Relaxed structures from a DFT study of the etch step HBr(g) → Br (on 3 Y) + H (on 1 O) (HBr splitting its H-Br bond, starting over Y and O) on bare bixbyite Y2O3(111)

They can include metastable forms, forms that only their symmetry keeps from distorting, and reference structures, such as a clean host or a free molecule. Many lattices were held, and may come from another functional. Learned potentials proposed many of the starting structures, and made any amorphous part.

A slab (1 Br, 1 H, 72 O and 48 Y atoms), relaxed in r2SCAN+rVV10 with the first 40 atoms held:
122
Lattice="14.9658 0 0 -7.4829 12.9608 0 0 0 25" pbc="T T F"
O -0.028 6.558 6
O -1.793 9.699 6
O 1.81 9.658 6.001
O 3.585 6.307 6.317
O -3.818 6.697 6.316
O 0.222 12.912 6.317
O 9.199 3.11 6.449
O 7.665 6.412 6.45
O 10.955 0.029 6.457
O 5.573 3.434 6.451
O 2.027 3.454 6.459
O 9.457 9.473 6.458
Y -0.003 8.639 6.75
Y 7.278 2.026 6.811
Y 9.565 5.29 6.811
Y 5.596 5.64 6.811
Y -1.866 5.791 6.893
Y 3.394 8.45 6.894
Y -1.538 11.675 6.894
Y 11.103 2.109 7.04
Y 3.754 2.286 7.041
Y 1.62 5.534 7.039
Y 7.582 8.562 7.041
Y -3.504 8.785 7.039
Y 1.873 11.597 7.039
Y 0.318 2.337 7.259
Y -5.621 11.512 7.259
Y 5.294 12.068 7.259
O 1.976 0.774 7.368
O 13.301 1.325 7.368
O 7.161 10.857 7.368
O 5.379 0.816 7.641
O 11.563 4.25 7.64
O 5.496 7.889 7.642
O -0.355 4.382 7.806
O 3.86 10.463 7.806
O -3.515 11.071 7.805
O -1.696 7.598 8.076
O 1.743 7.694 8.076
O -0.058 10.624 8.076
O 7.542 2.294 8.973
O 5.672 5.274 8.977
O 9.206 5.405 8.976
O 11.003 1.899 9.215
O 3.625 2.487 9.215
O 7.82 8.572 9.213
O 1.999 5.137 9.372
O -4.059 8.652 9.356
O -5.81 11.654 9.442
O 2.04 12.136 9.355
O 5.517 12.152 9.439
O 0.278 2.103 9.453
Y 2.143 0.884 9.82
Y 5.595 1.328 9.831
Y 11.012 4.159 9.812
Y 5.849 7.441 9.802
Y 7.174 10.668 9.812
Y 13.12 1.391 9.875
Y -0.003 4.325 10.028
Y 7.477 4.32 10.015
Y -3.743 10.798 10.014
Y 3.73 10.805 10.021
Y 9.095 1.184 10.204
Y 3.942 4.479 10.226
Y 1.828 7.263 10.22
Y 9.383 7.295 10.227
Y -2.143 7.76 10.199
Y 0.301 10.931 10.218
O -0.289 6.537 10.611
O 2.009 9.464 10.643
O -1.711 9.941 10.571
O 12.949 3.488 10.711
O 5.46 9.448 10.67
O -3.448 12.948 10.683
O 11.333 6.148 10.825
O 3.962 6.741 10.826
O 7.16 0.069 10.851
O 9.274 3.387 11.048
O 5.75 3.242 11.057
O 7.403 6.359 11.062
O 13.168 0.87 12.031
O 1.691 1.061 11.957
O 7.502 11 11.964
O 0.346 4.264 12.248
O -3.984 10.542 12.231
O 3.73 11.152 12.234
O 9.503 0.797 12.325
O 3.392 4.388 12.398
O 9.579 7.834 12.399
O 0.264 10.693 12.538
O 1.655 7.355 12.719
O -1.994 7.861 12.667
Y -0.32 6.319 12.794
Y -1.863 10.085 12.762
Y 2.194 9.619 12.879
Y 5.61 9.93 12.901
Y -1.645 3.103 13.014
Y 11.207 6.358 12.999
Y 3.836 6.527 12.999
Y -3.946 12.823 12.996
Y 7.478 0.01 13.101
Y 9.02 9.939 13.131
Y 0.062 0.058 13.186
Y 11.403 0.205 13.229
Y 1.873 2.875 13.156
Y 9.344 3.018 13.218
Y 5.413 3.337 13.227
Y 7.678 6.611 13.229
O 4.047 8.604 13.548
O 7.305 2.21 13.573
O -2.035 5.185 13.59
O 9.375 5.218 13.592
O 5.759 5.526 13.589
O -1.954 12.129 13.569
O 3.81 1.948 13.727
O 11.355 2.35 13.741
O 7.256 8.704 13.718
O 0.026 2.071 14.035
O -5.707 11.924 14.017
O 5.718 11.908 14.247
Br 2.012 11.819 15.134
H 5.734 11.76 15.198

A slab (1 Br, 1 H, 72 O and 48 Y atoms), relaxed in r2SCAN+rVV10 with the first 40 atoms held:
122
Lattice="14.9658 0 0 -7.4829 12.9608 0 0 0 25" pbc="T T F"
O -0.028 6.558 6
O -1.793 9.699 6
O 1.81 9.658 6.001
O 3.585 6.307 6.317
O -3.818 6.697 6.316
O 0.222 12.912 6.317
O 9.199 3.11 6.449
O 7.665 6.412 6.45
O 10.955 0.029 6.457
O 5.573 3.434 6.451
O 2.027 3.454 6.459
O 9.457 9.473 6.458
Y -0.003 8.639 6.75
Y 7.278 2.026 6.811
Y 9.565 5.29 6.811
Y 5.596 5.64 6.811
Y -1.866 5.791 6.893
Y 3.394 8.45 6.894
Y -1.538 11.675 6.894
Y 11.103 2.109 7.04
Y 3.754 2.286 7.041
Y 1.62 5.534 7.039
Y 7.582 8.562 7.041
Y -3.504 8.785 7.039
Y 1.873 11.597 7.039
Y 0.318 2.337 7.259
Y -5.621 11.512 7.259
Y 5.294 12.068 7.259
O 1.976 0.774 7.368
O 13.301 1.325 7.368
O 7.161 10.857 7.368
O 5.379 0.816 7.641
O 11.563 4.25 7.64
O 5.496 7.889 7.642
O -0.355 4.382 7.806
O 3.86 10.463 7.806
O -3.515 11.071 7.805
O -1.696 7.598 8.076
O 1.743 7.694 8.076
O -0.058 10.624 8.076
O 7.542 2.292 8.976
O 5.677 5.275 8.977
O 9.203 5.408 8.974
O 11.003 1.905 9.213
O 3.623 2.485 9.218
O 7.823 8.569 9.208
O 0.278 2.111 9.448
O 2 5.13 9.376
O -4.058 8.653 9.359
O -5.811 11.663 9.439
O 2.04 12.132 9.352
O 5.518 12.161 9.445
Y 2.134 0.888 9.829
Y 5.599 1.322 9.832
Y 10.995 4.166 9.801
Y 5.85 7.455 9.811
Y 7.17 10.659 9.81
Y 13.119 1.399 9.857
Y 0.005 4.322 10.021
Y 7.48 4.316 10.017
Y -3.749 10.798 10.018
Y 3.731 10.793 10.028
Y 9.105 1.174 10.221
Y 3.955 4.481 10.212
Y 1.831 7.263 10.222
Y 9.38 7.297 10.226
Y -2.142 7.761 10.199
Y 0.304 10.929 10.216
O -0.287 6.519 10.62
O 1.999 9.451 10.637
O -1.715 9.939 10.568
O -2.027 3.522 10.695
O 5.466 9.459 10.674
O -3.464 12.956 10.697
O 11.331 6.151 10.824
O 3.963 6.738 10.823
O 7.161 0.067 10.851
O 5.751 3.24 11.059
O 9.277 3.388 11.052
O 7.405 6.359 11.061
O 7.566 10.968 11.944
O 13.239 0.98 12.012
O 1.655 1.115 11.98
O -3.977 10.54 12.236
O 3.677 11.146 12.215
O 9.519 0.799 12.334
O 0.321 4.202 12.284
O 3.39 4.379 12.388
O 9.588 7.828 12.398
O 0.258 10.687 12.529
O 1.656 7.327 12.716
O -1.982 7.856 12.671
Y -0.321 6.317 12.794
Y -1.857 10.088 12.763
Y -1.714 3.133 12.929
Y 2.194 9.624 12.884
Y 11.197 6.362 12.996
Y 3.849 6.548 12.998
Y 5.613 9.988 12.987
Y -3.946 12.815 13.001
Y 7.504 -0.001 13.105
Y 1.949 2.897 13.124
Y 9.366 2.987 13.22
Y 5.445 3.333 13.229
Y 7.68 6.605 13.23
Y 9.038 9.91 13.157
Y 7.479 12.872 13.16
Y 11.498 0.139 13.271
O 7.315 2.206 13.58
O -2.044 5.18 13.587
O 9.385 5.206 13.587
O 5.759 5.515 13.586
O 4.033 8.605 13.558
O -1.953 12.135 13.565
O 3.819 1.957 13.746
O 11.39 2.344 13.749
O 7.274 8.686 13.723
O -5.697 11.922 14.015
O 5.739 11.932 14.023
O 0.025 2.09 14.262
Br 1.972 11.807 15.128
H -0.144 1.996 15.205

A slab (1 Br, 1 H, 72 O and 48 Y atoms), relaxed in r2SCAN+rVV10 with the first 40 atoms held:
122
Lattice="14.9658 0 0 -7.4829 12.9608 0 0 0 25" pbc="T T F"
O -0.028 6.558 6
O -1.793 9.699 6
O 1.81 9.658 6.001
O 3.585 6.307 6.317
O -3.818 6.697 6.316
O 0.222 12.912 6.317
O 9.199 3.11 6.449
O 7.665 6.412 6.45
O 10.955 0.029 6.457
O 5.573 3.434 6.451
O 2.027 3.454 6.459
O 9.457 9.473 6.458
Y -0.003 8.639 6.75
Y 7.278 2.026 6.811
Y 9.565 5.29 6.811
Y 5.596 5.64 6.811
Y -1.866 5.791 6.893
Y 3.394 8.45 6.894
Y -1.538 11.675 6.894
Y 11.103 2.109 7.04
Y 3.754 2.286 7.041
Y 1.62 5.534 7.039
Y 7.582 8.562 7.041
Y -3.504 8.785 7.039
Y 1.873 11.597 7.039
Y 0.318 2.337 7.259
Y -5.621 11.512 7.259
Y 5.294 12.068 7.259
O 1.976 0.774 7.368
O 13.301 1.325 7.368
O 7.161 10.857 7.368
O 5.379 0.816 7.641
O 11.563 4.25 7.64
O 5.496 7.889 7.642
O -0.355 4.382 7.806
O 3.86 10.463 7.806
O -3.515 11.071 7.805
O -1.696 7.598 8.076
O 1.743 7.694 8.076
O -0.058 10.624 8.076
O 7.557 2.284 8.979
O 5.67 5.275 8.977
O 9.206 5.406 8.975
O 11 1.913 9.215
O 3.629 2.482 9.218
O 7.82 8.568 9.213
O 2.001 5.134 9.365
O -4.058 8.647 9.356
O -5.805 11.653 9.437
O 2.044 12.136 9.363
O 5.513 12.159 9.449
O 0.274 2.105 9.454
Y 2.138 0.878 9.833
Y 5.601 1.321 9.833
Y 11.008 4.171 9.799
Y 5.846 7.454 9.812
Y 7.174 10.665 9.828
Y 13.108 1.395 9.874
Y 0.004 4.328 10.007
Y 7.468 4.322 10.001
Y -3.749 10.795 10.016
Y 3.733 10.784 10.022
Y 9.118 1.179 10.23
Y 3.942 4.475 10.224
Y 1.828 7.258 10.22
Y 9.377 7.297 10.229
Y -2.144 7.761 10.196
Y 0.305 10.927 10.218
O -0.292 6.53 10.616
O 1.995 9.448 10.637
O -1.71 9.935 10.573
O -2.013 3.517 10.688
O 5.457 9.456 10.673
O -3.439 12.94 10.68
O 11.332 6.148 10.825
O 3.957 6.735 10.826
O 7.19 0.077 10.871
O 5.752 3.239 11.056
O 9.27 3.402 11.062
O 7.403 6.352 11.063
O 1.684 1.043 11.961
O 13.084 0.993 12.049
O 7.55 10.975 11.954
O 0.333 4.243 12.243
O -3.978 10.53 12.235
O 3.658 11.137 12.22
O 9.567 0.881 12.382
O 3.384 4.374 12.396
O 9.584 7.813 12.404
O 0.26 10.692 12.533
O 1.641 7.329 12.717
O -1.993 7.847 12.683
Y -0.328 6.314 12.794
Y -1.864 10.084 12.765
Y -1.543 3.11 12.94
Y 2.182 9.595 12.884
Y 11.202 6.354 12.995
Y 3.837 6.531 13.002
Y 5.627 9.97 12.984
Y -3.963 12.809 12.998
Y 0.009 12.95 13.109
Y 1.878 2.837 13.156
Y 9.258 3.01 13.2
Y 5.384 3.339 13.221
Y 7.675 6.606 13.234
Y 9.026 9.925 13.151
Y 11.493 0.035 13.292
Y 7.478 12.947 13.282
O 4.027 8.597 13.55
O 7.29 2.219 13.57
O -2.056 5.139 13.592
O 9.385 5.189 13.618
O 5.756 5.515 13.587
O -1.945 12.134 13.558
O 3.807 1.934 13.739
O 7.272 8.676 13.727
O 0.019 2.079 14.043
O -5.694 11.909 14.034
O 5.714 11.892 14.044
O 11.364 2.357 14.071
H 11.519 2.676 14.968
Br 1.946 11.806 15.144
